Relaxed structures from a DFT study of an O vacancy in amorphous In-Zn oxide (In:Zn = 1:3)

They can include metastable forms and reference structures, such as a clean host or a free molecule. Learned potentials proposed many of the starting structures, and made any amorphous part.

A periodic cell (In18O80Zn54, charge +2), relaxed in r2SCAN:
152
Lattice="12.3602 0 0 0 12.3602 0 0 0 12.3602" pbc="T T T"
O 11.12 9.938 0.08
O 4.96 6.975 0.403
Zn 3.557 1.532 0.54
O 1.107 8.059 0.467
Zn 0.671 10.004 0.522
O 2.836 4.924 0.773
O 11.476 3.286 0.909
In 1.18 3.616 0.868
O 6.797 4.32 0.877
O 6.496 0.869 0.964
O 1.565 1.451 1.028
Zn 11.585 7.022 1.033
O 3.872 11.868 0.952
Zn 8.773 3.918 1.051
Zn 8.431 0.224 1.299
Zn 4.042 8.601 1.339
Zn 2.032 6.569 1.402
O 9.656 5.547 1.544
O 8.811 8.512 1.487
O 10.456 12.185 1.521
Zn 10.907 1.679 1.786
Zn 6.244 2.657 1.781
Zn 5.939 5.895 1.775
O 8.923 2.129 1.886
O 0.31 5.597 1.948
Zn 10.355 9.74 1.861
Zn 2.177 12.052 1.906
O 4.361 2.308 2.012
Zn 3.619 3.99 2.445
Zn 11.04 4.54 2.444
O 0.88 10.698 2.394
In 5.471 11.967 2.357
In 7.099 9.166 2.456
O 7.54 11.253 2.451
O 11.498 8.195 2.584
O 5.098 9.772 2.575
Zn 8.902 6.819 2.675
O 2.847 7.773 2.707
Zn 1.061 8.696 2.887
O 1.782 3.608 2.959
O 6.959 7.107 2.965
O 4.767 5.237 3.298
Zn 11.496 11.944 3.508
O 11.784 1.569 3.573
O 2.431 0.285 3.738
Zn 1.392 1.906 3.691
O 10.228 10.447 3.741
O 6.625 2.509 3.784
Zn 1.186 5.277 3.777
In 8.653 2.361 3.929
O 10.052 3.815 4.033
Zn 3.938 6.754 4.208
Zn 8.458 11.102 4.25
Zn 1.599 10.931 4.479
O 5.31 12.12 4.511
Zn 5.668 4.059 4.599
O 9.438 7.053 4.58
In 10.898 8.596 4.617
O 7.278 9.495 4.651
O 0.573 9.049 4.802
O 8.447 0.53 5.019
Zn 3.656 0.959 5.032
O 12.118 4.875 5.031
In 5.163 9.928 4.953
Zn 11.687 2.954 5.068
O 2.24 6.203 5.117
Zn 10.238 5.39 5.199
In 7.241 7.315 5.185
O 3.061 9.846 5.2
O 7.054 5.207 5.256
O 5.133 7.765 5.439
O 0.109 11.912 5.354
Zn 2.042 8.077 5.592
In 6.399 1.268 5.663
O 1.628 2.586 5.717
O 4.611 2.628 5.651
O 10.248 9.26 6.547
Zn 9.454 1.246 6.648
O 7.889 2.569 6.608
Zn 0.621 5.61 6.56
Zn 11.596 10.692 6.55
O 2.893 0.131 6.683
In 0.868 0.956 6.747
O 11.253 2.179 6.846
In 3.121 3.645 6.882
In 7.894 4.792 7.047
O 12.032 7.184 7.044
O 9.951 5.061 7.128
O 7.976 7.083 7.249
O 5.084 9.996 7.195
In 2.982 10.399 7.271
O 4.211 5.385 7.425
Zn 10.103 7.287 7.372
Zn 4.816 7.952 7.407
O 10.162 11.932 7.402
O 2.709 8.111 7.55
O 0.851 10.32 7.619
O 6.002 0.622 7.737
Zn 9.153 10.303 7.697
O 1.544 4.754 7.995
Zn 0.686 8.371 8.056
Zn 4.04 0.639 8.188
Zn 10.648 3.562 8.177
Zn 2.791 6.309 8.419
Zn 7.228 2.172 8.49
Zn 6.085 11.098 8.453
O 3.437 2.445 8.636
O 7.001 4.237 8.797
O 7.725 10.051 8.841
O 0.674 0.778 8.884
Zn 5.403 5.395 8.892
O 9.351 1.969 8.965
In 10.896 0.547 9.123
O 5.544 7.407 9.204
In 7.668 7.839 9.241
O 3.103 11.341 9.211
O 9.852 7.825 9.26
In 0.956 11.018 9.61
O 11.275 4.526 9.807
Zn 2.001 1.956 9.914
Zn 0.945 4.785 9.881
O 11.148 10.965 9.948
O 0.735 8.842 9.96
Zn 4.675 2.703 10.178
Zn 10.069 5.959 10.279
O 6.636 2.141 10.426
O 2.387 6.226 10.358
O 5.745 11.37 10.493
In 11.081 8.884 10.611
O 5.041 4.54 10.659
O 8.139 6.18 10.745
Zn 8.712 1.638 10.85
Zn 7.587 10.58 10.821
O 3.621 1.244 11.022
In 7.159 4.325 11.031
O 1.071 3.219 11.069
Zn 2.095 8.023 11.12
O 11.194 1.176 11.183
Zn 5.377 8.133 11.17
Zn 11.073 3.234 11.315
O 7.277 8.735 11.258
In 3.711 11.239 11.251
Zn 6.225 0.577 11.482
O 9.04 3.4 11.528
O 8.535 12.152 11.522
O 1.444 11.396 11.648
Zn 3.846 5.644 11.667
O 3.716 9.135 11.704
O 10.62 7.166 11.756
Zn 10.486 11.709 11.912
Zn 0.536 0.79 11.963
Zn 8.636 7.512 12.181

A periodic cell (In18O80Zn54, charge +2), relaxed in HSE06:
152
Lattice="12.3602 0 0 0 12.3602 0 0 0 12.3602" pbc="T T T"
O 11.108 9.949 0.067
O 4.955 6.972 0.398
Zn 3.554 1.516 0.541
O 1.102 8.067 0.461
Zn 0.657 10.012 0.516
O 2.808 4.924 0.759
O 11.484 3.28 0.91
In 1.178 3.606 0.869
O 6.798 4.32 0.867
O 6.483 0.851 0.973
O 1.566 1.452 1.024
Zn 8.765 3.923 1.042
Zn 11.587 7.037 1.033
O 3.877 11.856 0.954
Zn 8.423 0.222 1.298
Zn 4.04 8.594 1.337
Zn 2.012 6.569 1.398
O 8.792 8.519 1.492
O 10.446 12.189 1.515
O 9.649 5.544 1.559
Zn 10.893 1.683 1.801
Zn 6.244 2.649 1.78
Zn 5.94 5.895 1.779
O 8.912 2.133 1.895
Zn 10.338 9.753 1.853
Zn 2.182 12.059 1.912
O 4.363 2.342 1.979
O 0.3 5.608 1.957
Zn 3.608 4.005 2.426
Zn 11.039 4.542 2.439
O 0.892 10.698 2.388
O 7.536 11.238 2.448
In 5.477 11.937 2.351
In 7.099 9.158 2.484
O 11.483 8.216 2.58
O 5.109 9.763 2.573
Zn 8.911 6.832 2.682
O 2.836 7.771 2.697
O 1.775 3.613 2.95
Zn 1.053 8.705 2.889
O 6.966 7.106 2.977
O 4.763 5.234 3.299
Zn 11.497 11.949 3.521
O 11.786 1.569 3.578
O 2.432 0.296 3.74
Zn 1.394 1.917 3.702
O 10.221 10.462 3.745
O 6.628 2.519 3.792
Zn 1.175 5.27 3.787
In 8.643 2.367 3.926
O 10.041 3.806 4.036
Zn 3.933 6.752 4.206
Zn 8.446 11.116 4.244
Zn 1.606 10.94 4.483
O 5.322 12.114 4.5
Zn 5.671 4.065 4.604
O 9.45 7.062 4.588
In 10.887 8.617 4.602
O 7.268 9.496 4.659
O 0.557 9.05 4.803
O 8.444 0.549 5.015
Zn 3.663 0.943 5.041
O 12.112 4.862 5.038
In 5.159 9.926 4.96
Zn 11.662 2.948 5.072
O 2.229 6.222 5.109
Zn 10.234 5.386 5.201
In 7.24 7.314 5.193
O 3.063 9.851 5.208
O 7.047 5.218 5.282
O 5.139 7.77 5.436
O 0.12 11.919 5.364
Zn 2.029 8.088 5.599
In 6.4 1.276 5.658
O 1.653 2.575 5.732
O 4.619 2.617 5.661
O 10.266 9.256 6.539
O 7.882 2.568 6.613
Zn 0.625 5.606 6.558
Zn 11.612 10.69 6.555
O 2.887 0.12 6.688
In 0.873 0.96 6.745
Zn 9.453 1.243 6.662
O 11.259 2.174 6.848
In 3.132 3.625 6.897
In 7.893 4.794 7.054
O 9.936 5.053 7.127
O 12.044 7.165 7.088
O 5.071 10.004 7.19
O 7.977 7.086 7.251
In 2.98 10.398 7.275
O 4.21 5.354 7.436
Zn 10.113 7.299 7.38
Zn 4.812 7.967 7.406
O 10.172 11.928 7.408
O 2.712 8.107 7.553
O 0.863 10.316 7.628
O 6.003 0.613 7.72
Zn 9.18 10.294 7.709
O 1.55 4.737 7.991
Zn 0.699 8.372 8.072
Zn 4.042 0.631 8.182
Zn 10.643 3.563 8.179
Zn 2.792 6.291 8.411
Zn 6.095 11.093 8.441
Zn 7.22 2.174 8.481
O 3.454 2.436 8.639
O 7.006 4.239 8.796
O 7.729 10.046 8.828
O 0.677 0.771 8.873
Zn 5.412 5.399 8.894
O 9.371 1.951 8.957
In 10.912 0.539 9.118
O 5.557 7.408 9.195
In 7.674 7.836 9.237
O 3.099 11.329 9.215
O 9.85 7.848 9.268
In 0.959 11.016 9.609
O 11.275 4.527 9.815
Zn 2.016 1.954 9.905
Zn 0.947 4.777 9.878
O 11.157 10.964 9.937
O 0.727 8.853 9.972
Zn 4.687 2.701 10.184
Zn 10.073 5.969 10.288
O 6.646 2.136 10.42
O 2.39 6.229 10.354
O 5.738 11.37 10.492
In 11.086 8.891 10.613
O 5.055 4.536 10.66
O 8.139 6.177 10.734
Zn 8.713 1.642 10.83
Zn 7.575 10.579 10.801
O 3.639 1.236 11.02
In 7.165 4.329 11.027
O 1.082 3.206 11.069
Zn 2.095 8.025 11.117
O 11.199 1.169 11.172
Zn 5.382 8.132 11.168
O 7.282 8.73 11.24
In 3.712 11.236 11.249
Zn 11.071 3.227 11.316
Zn 6.231 0.574 11.482
O 9.035 3.401 11.523
O 8.521 12.155 11.517
O 1.444 11.4 11.637
Zn 3.844 5.629 11.665
O 3.722 9.14 11.698
O 10.614 7.186 11.756
Zn 10.47 11.719 11.905
Zn 0.542 0.792 11.957
Zn 8.636 7.528 12.171

A periodic cell (In18O80Zn54, charge +2), relaxed in r2SCAN:
152
Lattice="12.3602 0 0 0 12.3602 0 0 0 12.3602" pbc="T T T"
O 11.115 9.899 0.064
O 4.956 6.975 0.389
O 1.079 8.023 0.436
Zn 3.56 1.536 0.546
Zn 0.668 9.972 0.517
O 2.845 4.922 0.78
O 11.492 3.279 0.91
In 1.198 3.611 0.888
O 6.814 4.331 0.867
O 6.509 0.885 0.977
O 1.566 1.443 1.043
Zn 8.796 3.934 1.032
Zn 11.55 7.002 1.006
O 3.886 11.879 0.951
Zn 8.439 0.216 1.28
Zn 4.038 8.603 1.336
Zn 2.02 6.564 1.393
O 9.7 5.558 1.518
O 8.811 8.516 1.463
O 10.463 12.171 1.486
Zn 10.922 1.661 1.76
O 8.939 2.141 1.842
Zn 6.251 2.67 1.786
Zn 5.931 5.905 1.767
Zn 10.351 9.754 1.846
O 0.309 5.592 1.947
Zn 2.196 12.03 1.911
O 4.368 2.319 2.012
In 7.098 9.165 2.441
O 0.906 10.666 2.38
O 7.549 11.25 2.441
In 5.485 11.97 2.352
Zn 3.62 3.993 2.461
Zn 11.054 4.529 2.453
Zn 8.897 6.814 2.64
O 11.486 8.19 2.554
O 5.098 9.775 2.568
O 2.845 7.766 2.694
O 6.963 7.105 2.948
Zn 1.051 8.67 2.882
O 1.785 3.607 2.976
O 4.777 5.241 3.295
Zn 11.465 11.962 3.532
O 11.766 1.571 3.567
O 2.419 0.279 3.739
Zn 1.382 1.898 3.692
O 10.222 10.457 3.715
O 6.652 2.525 3.781
Zn 1.182 5.282 3.785
In 8.681 2.339 3.898
O 10.055 3.815 4.024
Zn 3.942 6.75 4.21
Zn 8.45 11.083 4.265
O 9.422 7.039 4.546
Zn 1.578 10.911 4.458
O 5.319 12.128 4.505
Zn 5.678 4.068 4.599
In 10.876 8.594 4.581
O 7.272 9.487 4.629
O 0.562 9.006 4.795
In 5.157 9.929 4.939
O 8.457 0.527 5.001
Zn 3.661 0.948 5.019
O 12.107 4.893 5.036
Zn 11.691 2.962 5.081
O 2.245 6.199 5.117
Zn 10.217 5.391 5.198
In 7.254 7.32 5.184
O 3.051 9.847 5.183
O 7.054 5.215 5.268
O 0.099 11.902 5.342
O 5.14 7.768 5.434
O 4.601 2.634 5.625
Zn 2.056 8.074 5.582
In 6.402 1.289 5.657
O 1.595 2.589 5.713
O 10.259 9.244 6.484
Zn 11.566 10.686 6.527
O 7.896 2.552 6.627
Zn 0.588 5.604 6.583
O 2.887 0.143 6.674
In 0.858 0.946 6.741
Zn 9.445 1.181 6.65
O 11.236 2.144 6.833
In 3.113 3.64 6.869
In 7.897 4.79 7.056
O 9.951 5.046 7.123
O 12.013 7.126 7.207
O 5.067 10.017 7.17
O 7.995 7.075 7.263
In 2.971 10.413 7.255
O 4.209 5.382 7.401
Zn 10.095 7.307 7.419
Zn 4.813 7.978 7.399
O 2.711 8.121 7.539
O 10.154 11.885 7.452
O 0.841 10.339 7.61
O 5.978 0.665 7.733
O 1.554 4.744 7.987
Zn 0.7 8.397 8.049
Zn 9.356 10.144 7.978
Zn 4.019 0.645 8.196
Zn 10.633 3.541 8.162
Zn 2.79 6.31 8.39
Zn 6.092 11.147 8.395
Zn 7.226 2.181 8.501
O 3.433 2.455 8.635
O 6.987 4.247 8.801
O 7.661 10.118 8.832
O 0.68 0.795 8.884
Zn 5.393 5.408 8.869
O 9.368 1.99 8.98
In 10.903 0.555 9.12
O 9.754 8.351 9.113
O 5.532 7.42 9.193
In 7.643 7.901 9.224
O 3.097 11.35 9.205
In 0.958 11.03 9.608
O 11.308 4.469 9.796
Zn 1.993 1.967 9.918
Zn 0.956 4.809 9.869
O 0.753 8.862 9.961
O 11.165 10.991 9.973
Zn 4.67 2.701 10.177
O 2.39 6.236 10.337
O 6.663 2.182 10.456
O 5.725 11.427 10.491
O 5.012 4.55 10.641
Zn 9.965 5.561 10.619
In 11.106 8.846 10.601
O 8.127 6.222 10.707
Zn 7.563 10.628 10.777
Zn 8.758 1.734 10.865
O 3.599 1.264 11.026
In 7.107 4.36 11.032
O 1.081 3.244 11.081
Zn 2.104 8.029 11.11
O 11.218 1.164 11.194
Zn 5.363 8.148 11.164
In 3.717 11.254 11.247
Zn 11.243 3.16 11.296
O 7.246 8.777 11.26
Zn 6.264 0.597 11.491
O 9.103 3.568 11.465
O 8.533 12.213 11.504
Zn 3.826 5.654 11.661
O 10.593 7.104 11.679
O 3.71 9.145 11.707
O 1.456 11.372 11.658
Zn 10.47 11.675 11.877
Zn 0.54 0.727 12.004
Zn 8.621 7.589 12.128

A periodic cell (In18O80Zn54, charge +2), relaxed in HSE06:
152
Lattice="12.3602 0 0 0 12.3602 0 0 0 12.3602" pbc="T T T"
O 11.117 9.912 0.052
O 4.951 6.969 0.382
O 1.076 8.014 0.424
Zn 3.559 1.52 0.544
Zn 0.672 9.968 0.505
O 2.819 4.911 0.763
O 11.499 3.268 0.914
In 1.194 3.595 0.89
O 6.813 4.328 0.855
O 3.902 11.872 0.945
O 6.502 0.869 0.984
O 1.567 1.439 1.04
Zn 8.786 3.938 1.024
Zn 11.556 7.023 1.008
Zn 8.43 0.216 1.281
Zn 4.034 8.593 1.334
Zn 2.003 6.553 1.383
O 9.691 5.559 1.526
O 8.8 8.535 1.469
O 10.439 12.169 1.483
Zn 10.906 1.657 1.771
Zn 6.251 2.662 1.785
Zn 5.934 5.904 1.769
Zn 10.347 9.788 1.843
O 8.929 2.148 1.856
Zn 2.214 12.033 1.915
O 4.371 2.347 1.981
O 0.298 5.603 1.958
In 5.494 11.942 2.343
Zn 3.609 4.002 2.444
Zn 11.048 4.531 2.444
O 0.984 10.621 2.356
O 7.542 11.237 2.442
In 7.099 9.157 2.464
Zn 8.916 6.837 2.644
O 11.469 8.217 2.553
O 5.108 9.764 2.564
O 2.84 7.746 2.682
Zn 1.051 8.661 2.882
O 1.775 3.611 2.967
O 6.974 7.105 2.954
O 4.775 5.234 3.294
O 11.753 1.584 3.583
Zn 11.391 12.016 3.639
O 2.41 0.29 3.741
Zn 1.378 1.909 3.703
O 10.209 10.48 3.734
O 6.654 2.534 3.791
Zn 1.17 5.277 3.793
In 8.67 2.355 3.898
O 10.043 3.816 4.028
Zn 3.937 6.744 4.205
Zn 8.422 11.096 4.266
Zn 1.57 10.912 4.437
O 5.33 12.124 4.492
Zn 5.679 4.074 4.606
O 9.433 7.056 4.555
In 10.869 8.618 4.571
O 7.258 9.486 4.637
O 0.549 9.008 4.793
In 5.149 9.923 4.937
O 8.464 0.55 4.996
Zn 3.665 0.927 5.024
O 12.099 4.891 5.043
Zn 11.669 2.973 5.097
O 2.234 6.219 5.111
Zn 10.211 5.394 5.201
In 7.253 7.318 5.187
O 3.049 9.856 5.185
O 7.049 5.226 5.293
O 5.144 7.771 5.428
O 0.107 11.907 5.365
O 4.604 2.622 5.632
Zn 2.047 8.088 5.585
In 6.402 1.298 5.651
O 1.609 2.584 5.726
O 10.277 9.24 6.483
O 7.885 2.55 6.63
Zn 0.593 5.609 6.581
Zn 11.583 10.681 6.552
O 2.879 0.137 6.679
In 0.864 0.954 6.744
Zn 9.441 1.184 6.67
O 11.243 2.14 6.839
In 3.122 3.62 6.881
In 7.898 4.795 7.063
O 9.938 5.034 7.12
O 12.021 7.112 7.25
O 5.052 10.026 7.157
O 7.999 7.079 7.264
In 2.967 10.417 7.25
O 4.209 5.35 7.408
Zn 10.104 7.328 7.425
Zn 4.809 7.995 7.395
O 2.714 8.116 7.54
O 10.161 11.883 7.46
O 0.857 10.33 7.621
O 5.977 0.656 7.714
O 1.558 4.729 7.981
Zn 9.36 10.143 7.976
Zn 0.716 8.391 8.068
Zn 4.019 0.638 8.191
Zn 10.629 3.543 8.17
Zn 2.793 6.292 8.379
Zn 6.097 11.14 8.378
Zn 7.211 2.184 8.491
O 3.445 2.447 8.635
O 6.994 4.249 8.798
O 7.657 10.108 8.817
O 0.683 0.787 8.874
Zn 5.403 5.413 8.869
O 9.389 1.971 8.972
In 10.919 0.546 9.118
O 9.754 8.365 9.127
O 5.546 7.421 9.18
In 7.651 7.896 9.221
O 3.098 11.338 9.204
In 0.966 11.026 9.607
O 11.307 4.467 9.809
Zn 2.005 1.966 9.91
Zn 0.957 4.803 9.864
O 0.745 8.871 9.973
O 11.18 10.992 9.964
Zn 4.678 2.702 10.182
O 2.396 6.234 10.33
O 6.671 2.18 10.449
O 5.719 11.429 10.49
O 5.028 4.548 10.639
Zn 9.97 5.569 10.636
In 11.109 8.856 10.604
O 8.126 6.218 10.702
Zn 8.757 1.736 10.843
Zn 7.549 10.623 10.756
O 3.612 1.26 11.02
In 7.114 4.362 11.027
O 1.085 3.232 11.08
Zn 2.105 8.026 11.102
O 11.227 1.153 11.188
Zn 5.369 8.143 11.161
O 7.251 8.771 11.242
In 3.722 11.249 11.241
Zn 11.251 3.148 11.297
Zn 6.276 0.595 11.49
O 9.099 3.567 11.46
O 8.52 12.213 11.493
O 1.467 11.372 11.642
Zn 3.826 5.635 11.657
O 10.587 7.125 11.68
O 3.715 9.147 11.699
Zn 10.457 11.684 11.87
Zn 0.553 0.72 11.996
Zn 8.625 7.606 12.124

A periodic cell (In18O80Zn54, charge +2), relaxed in r2SCAN:
152
Lattice="12.3602 0 0 0 12.3602 0 0 0 12.3602" pbc="T T T"
Zn 0.608 10.037 0.181
O 0.878 8.105 0.284
O 5 6.941 0.379
Zn 3.522 1.476 0.552
O 2.658 5.03 0.733
In 1.17 3.519 0.829
O 1.497 1.405 0.948
O 11.462 3.262 0.884
O 6.753 4.244 0.872
Zn 8.713 3.795 1.048
O 3.812 11.857 1.031
O 6.471 0.851 1.062
Zn 11.349 7.265 1.111
Zn 1.777 6.644 1.34
Zn 4.083 8.534 1.31
O 10.384 12.152 1.283
O 9.502 5.538 1.353
O 8.775 8.476 1.371
Zn 8.371 0.265 1.458
Zn 6.16 2.627 1.832
Zn 5.989 5.858 1.756
Zn 10.904 1.635 1.879
Zn 2.051 12.062 1.907
O 4.254 2.424 1.951
O 0.712 10.694 2.011
O 8.964 2.114 2.053
O 0.089 5.872 2.092
Zn 10.972 10.558 2.181
Zn 10.944 4.61 2.262
Zn 3.54 4.119 2.371
In 7.191 9.175 2.427
In 5.433 11.913 2.39
O 11.381 8.644 2.475
O 5.151 9.708 2.526
Zn 8.911 6.828 2.584
O 2.745 7.818 2.587
O 7.535 11.309 2.667
Zn 1.045 8.868 2.77
O 1.715 3.677 2.89
O 6.969 7.061 2.925
O 4.778 5.208 3.294
O 11.904 1.673 3.529
O 2.334 0.257 3.738
Zn 1.431 1.993 3.735
O 6.594 2.348 3.792
Zn 0.986 5.248 3.757
O 10.029 4.1 3.896
O 10.189 10.806 4.013
In 8.565 2.714 4.105
Zn 3.868 6.72 4.105
Zn 11.046 0.146 4.417
O 9.52 7.135 4.471
Zn 8.285 11.034 4.512
O 5.191 12.065 4.505
Zn 5.653 3.981 4.598
In 10.83 8.795 4.569
O 7.24 9.322 4.611
Zn 1.517 11.046 4.618
O 0.541 9.229 4.682
In 5.134 9.825 4.852
O 2.13 6.296 4.978
Zn 3.567 0.962 5.06
Zn 11.381 2.87 5.114
Zn 10.405 5.54 5.142
In 7.21 7.182 5.091
O 9.864 1.49 5.203
O 12.172 4.666 5.208
O 7.177 5.048 5.168
O 3.031 9.877 5.162
O 5.078 7.654 5.346
Zn 2.017 8.18 5.432
O 0.145 12.041 5.625
In 6.272 1.145 5.713
O 1.87 2.506 5.678
O 4.633 2.612 5.65
O 7.809 11.872 6.213
Zn 0.827 5.757 6.426
O 7.694 2.539 6.498
O 10.224 9.311 6.542
O 2.957 0.088 6.749
Zn 11.616 10.714 6.737
O 12.033 7.239 6.827
Zn 9.067 0.999 6.893
In 1.048 1.059 6.911
In 3.172 3.6 6.905
In 8 4.704 7.031
O 5.127 9.91 7.049
O 10.033 5.154 7.072
O 7.925 7.007 7.156
Zn 10.076 7.331 7.247
O 11.707 2.383 7.307
Zn 4.809 7.873 7.303
In 3.062 10.354 7.272
O 4.123 5.364 7.432
O 2.716 8.068 7.442
Zn 9.004 10.533 7.417
O 0.912 10.285 7.641
O 5.847 0.669 7.834
Zn 6.38 11.153 7.837
O 10.41 11.87 7.786
Zn 11.513 4.21 7.935
Zn 0.723 8.336 7.904
O 1.351 4.775 8.024
Zn 3.989 0.53 8.406
Zn 2.744 6.318 8.418
Zn 7.027 2.197 8.477
O 3.388 2.425 8.653
O 6.968 4.223 8.743
O 7.717 10.036 8.721
O 8.987 1.684 8.832
In 11.023 1.149 8.914
Zn 5.403 5.392 8.856
O 0.782 0.674 9.038
O 5.505 7.38 9.111
In 7.632 7.85 9.112
O 9.828 7.685 9.16
O 3.144 11.209 9.231
In 0.999 10.962 9.617
O 0.772 8.734 9.813
O 11.338 4.653 9.892
Zn 2.021 1.945 9.992
Zn 0.997 4.875 10.036
Zn 4.622 2.719 10.212
Zn 9.94 5.888 10.302
O 2.417 6.233 10.35
In 11.148 8.601 10.448
O 6.54 2.185 10.497
O 4.995 4.566 10.633
Zn 8.584 1.583 10.735
O 8.052 6.143 10.696
Zn 7.441 10.58 10.651
O 5.686 11.394 10.676
O 3.612 1.234 11.027
O 11.154 1.211 11.035
In 7.108 4.291 11.031
O 1.062 3.223 11.062
Zn 2.106 8.017 11.084
Zn 5.351 8.104 11.098
O 7.219 8.705 11.093
O 11.481 10.522 11.082
Zn 11.004 3.281 11.318
In 3.736 11.198 11.306
O 9.001 3.319 11.487
O 8.374 12.137 11.481
Zn 6.22 0.592 11.566
O 1.564 11.457 11.577
Zn 3.851 5.642 11.714
O 3.686 9.067 11.699
Zn 10.255 11.834 11.722
O 10.5 7.207 11.765
Zn 0.48 0.761 11.855
Zn 8.469 7.495 12.129

A periodic cell (In18O80Zn54, charge +2), relaxed in HSE06:
152
Lattice="12.3602 0 0 0 12.3602 0 0 0 12.3602" pbc="T T T"
Zn 0.602 10.035 0.169
O 0.88 8.104 0.29
O 4.994 6.939 0.373
Zn 3.518 1.449 0.551
O 2.636 5.019 0.72
In 1.179 3.494 0.821
O 1.491 1.394 0.936
O 11.478 3.269 0.886
O 6.765 4.249 0.865
Zn 8.721 3.817 1.036
O 3.81 11.845 1.043
O 6.471 0.84 1.082
Zn 11.344 7.27 1.111
Zn 1.764 6.631 1.344
Zn 4.069 8.527 1.307
O 10.375 12.169 1.285
O 9.524 5.55 1.369
O 8.73 8.465 1.374
Zn 8.369 0.268 1.477
Zn 6.165 2.627 1.828
Zn 5.981 5.857 1.76
Zn 10.901 1.651 1.888
O 4.262 2.449 1.906
Zn 2.046 12.062 1.916
O 0.706 10.694 1.997
O 8.962 2.129 2.052
O 0.083 5.903 2.128
Zn 10.977 10.585 2.194
Zn 10.96 4.618 2.268
Zn 3.529 4.117 2.358
In 7.176 9.161 2.443
In 5.439 11.892 2.385
O 11.353 8.663 2.466
O 5.15 9.702 2.529
Zn 8.898 6.831 2.593
O 2.733 7.814 2.582
O 7.529 11.29 2.663
Zn 1.024 8.864 2.756
O 1.704 3.675 2.88
O 6.962 7.055 2.945
O 4.765 5.2 3.291
O 11.896 1.675 3.541
O 2.321 0.261 3.744
Zn 1.422 2.001 3.756
O 6.611 2.366 3.798
Zn 0.99 5.242 3.77
O 10.019 4.101 3.897
O 10.187 10.82 4.023
In 8.576 2.707 4.091
Zn 3.864 6.71 4.111
Zn 11.045 0.155 4.451
O 9.529 7.147 4.479
In 10.819 8.809 4.549
Zn 8.273 11.025 4.506
O 5.203 12.067 4.495
Zn 5.66 3.988 4.6
O 7.221 9.319 4.613
Zn 1.512 11.045 4.629
O 0.526 9.225 4.672
In 5.117 9.816 4.842
O 2.127 6.303 4.984
Zn 3.57 0.935 5.065
Zn 11.37 2.879 5.114
Zn 10.393 5.538 5.144
In 7.201 7.188 5.103
O 9.854 1.502 5.208
O 12.162 4.668 5.21
O 7.16 5.071 5.198
O 3.023 9.876 5.169
O 5.075 7.659 5.344
Zn 1.996 8.183 5.44
O 4.629 2.602 5.64
O 0.151 12.044 5.642
In 6.269 1.165 5.705
O 1.876 2.503 5.701
O 7.811 11.876 6.206
Zn 0.822 5.747 6.429
O 7.683 2.544 6.495
O 10.241 9.309 6.525
Zn 11.636 10.701 6.745
O 2.95 0.08 6.757
Zn 9.056 1.004 6.891
In 1.052 1.059 6.917
In 3.191 3.577 6.913
O 12.046 7.226 6.875
In 7.995 4.711 7.034
O 5.116 9.917 7.024
O 10.019 5.149 7.07
O 7.927 7.016 7.158
O 11.715 2.372 7.33
Zn 10.088 7.341 7.254
Zn 4.804 7.887 7.301
In 3.066 10.353 7.27
O 4.13 5.331 7.438
Zn 9.034 10.522 7.427
O 2.719 8.061 7.451
O 0.93 10.276 7.649
Zn 6.412 11.151 7.749
O 5.855 0.665 7.814
O 10.425 11.858 7.792
Zn 11.487 4.199 7.948
Zn 0.744 8.33 7.934
O 1.363 4.77 8.023
Zn 4.003 0.519 8.402
Zn 2.756 6.294 8.414
Zn 7.035 2.197 8.469
O 3.409 2.415 8.652
O 6.979 4.224 8.74
O 7.712 10.034 8.695
O 9.006 1.68 8.816
In 11.031 1.128 8.908
Zn 5.414 5.392 8.858
O 0.79 0.661 9.036
O 5.514 7.379 9.099
In 7.633 7.852 9.103
O 9.827 7.715 9.166
O 3.16 11.194 9.23
In 1.029 10.962 9.608
O 0.755 8.759 9.834
O 11.338 4.66 9.898
Zn 2.037 1.948 9.979
Zn 1 4.866 10.026
Zn 4.637 2.713 10.221
Zn 9.946 5.91 10.309
O 2.418 6.235 10.348
In 11.136 8.627 10.449
O 6.555 2.185 10.495
O 5.01 4.561 10.635
Zn 7.424 10.586 10.615
Zn 8.595 1.599 10.714
O 8.053 6.14 10.686
O 5.678 11.386 10.737
O 3.617 1.233 11.023
O 11.155 1.21 11.016
In 7.116 4.294 11.027
O 1.067 3.213 11.058
Zn 2.097 8.013 11.084
Zn 5.353 8.108 11.093
O 7.222 8.706 11.064
O 11.467 10.525 11.106
Zn 11.01 3.279 11.319
In 3.735 11.192 11.313
O 8.369 12.147 11.45
O 9.005 3.33 11.48
Zn 6.25 0.593 11.576
O 1.568 11.449 11.56
Zn 3.848 5.63 11.711
O 3.683 9.067 11.696
Zn 10.24 11.846 11.729
Zn 0.481 0.748 11.838
O 10.496 7.239 11.759
Zn 8.463 7.512 12.112
